Relaxed structures: P-3m1 HfTe2(0001) on Fm-3m Cu(111)

4 cells of HfTe2(0001) on 9 of Cu(111), with [2-1-10] along [10-1]; the film is strained by −4.5% and −4.5% in the plane and +3.4% along its normal. The learned potential PET-MAD placed the film on the substrate, for up to three pairs of terminations. DFT then relaxed up to 6 Å on each side of the interface, with the rest of the substrate held and the rest of the film rigid, and the same atoms of each slab alone.

The interface (54 Cu, 8 Hf and 16 Te atoms), relaxed in r2SCAN+rVV10:
78
Lattice="7.5718 0 0 -3.7859 6.5574 0 0 0 38.4" pbc="T T F"
Cu 1.262 0.724 7.568
Cu 3.786 0.724 7.568
Cu 6.31 0.724 7.568
Cu 0.001 2.909 7.568
Cu 2.524 2.909 7.568
Cu 5.048 2.909 7.568
Cu -1.261 5.095 7.568
Cu 1.262 5.095 7.568
Cu 3.786 5.095 7.568
Cu 0 1.452 9.595
Cu 2.524 1.452 9.595
Cu 5.048 1.452 9.595
Cu -1.262 3.638 9.595
Cu 1.262 3.638 9.595
Cu 3.786 3.638 9.595
Cu -2.524 5.824 9.595
Cu 0 5.824 9.595
Cu 2.524 5.824 9.595
Cu 0.005 0.002 11.628
Cu 2.529 0.002 11.628
Cu 5.053 0.002 11.628
Cu -1.257 2.188 11.628
Cu 1.267 2.188 11.628
Cu 3.791 2.188 11.628
Cu -2.519 4.374 11.628
Cu 0.005 4.374 11.628
Cu 2.529 4.374 11.628
Cu 1.274 0.726 13.684
Cu 3.789 0.725 13.684
Cu 6.319 0.728 13.679
Cu 0.008 2.912 13.679
Cu 2.531 2.908 13.672
Cu 5.057 2.913 13.679
Cu -1.253 5.105 13.684
Cu 1.266 5.102 13.672
Cu 3.798 5.103 13.672
Cu 0.012 1.453 15.727
Cu 5.047 1.454 15.726
Cu -1.257 3.649 15.726
Cu 1.27 3.645 15.709
Cu 3.787 3.645 15.71
Cu 0.009 5.827 15.748
Cu 2.529 5.825 15.709
Cu 2.53 1.461 15.751
Cu -2.521 5.826 15.751
Cu -1.259 2.186 17.72
Cu 2.525 4.373 17.737
Cu 5.064 0.001 17.763
Cu 7.562 0.001 17.764
Cu 1.258 2.197 17.764
Cu 3.797 2.197 17.766
Cu 0.009 4.361 17.763
Cu 5.046 4.36 17.766
Cu -1.256 6.557 17.773
Te 0.7 3.25 20.235
Te 4.478 3.248 20.233
Te 2.587 6.519 20.235
Te -1.202 6.527 20.317
Hf 0.689 1.063 22.119
Hf 4.495 1.066 22.114
Hf -1.196 4.324 22.115
Hf 2.588 4.339 22.111
Te -1.201 2.154 23.924
Te 2.59 2.153 23.905
Te -3.091 5.43 23.905
Te 0.7 5.429 23.902
Te 0.707 3.246 27.143
Te 4.493 3.246 27.143
Te -1.186 6.525 27.143
Te 2.6 6.525 27.143
Hf 0.707 1.051 28.97
Hf 4.493 1.051 28.97
Hf -1.186 4.33 28.97
Hf 2.6 4.33 28.97
Te -1.188 2.151 30.796
Te 2.598 2.151 30.796
Te -3.08 5.43 30.796
Te 0.705 5.43 30.796

The strained slab of P-3m1 HfTe2(0001) alone (8 Hf and 16 Te atoms), relaxed in r2SCAN+rVV10:
24
Lattice="7.5718 0 0 -3.7859 6.5574 0 0 0 24" pbc="T T F"
Te 0.695 3.251 6.696
Te 4.48 3.251 6.696
Te -1.2 6.529 6.695
Te 2.586 6.53 6.695
Hf 0.7 1.063 8.527
Hf 4.487 1.062 8.527
Hf -1.196 4.342 8.526
Hf 2.59 4.341 8.527
Te -1.193 2.154 10.351
Te 2.593 2.155 10.351
Te -3.083 5.433 10.351
Te 0.702 5.433 10.351
Te 0.711 3.248 13.663
Te 4.497 3.248 13.663
Te -1.181 6.526 13.663
Te 2.604 6.526 13.663
Hf 0.712 1.052 15.489
Hf 4.497 1.052 15.489
Hf -1.181 4.331 15.489
Hf 2.605 4.331 15.489
Te -1.183 2.153 17.316
Te 2.603 2.153 17.316
Te -3.076 5.431 17.316
Te 0.71 5.431 17.316
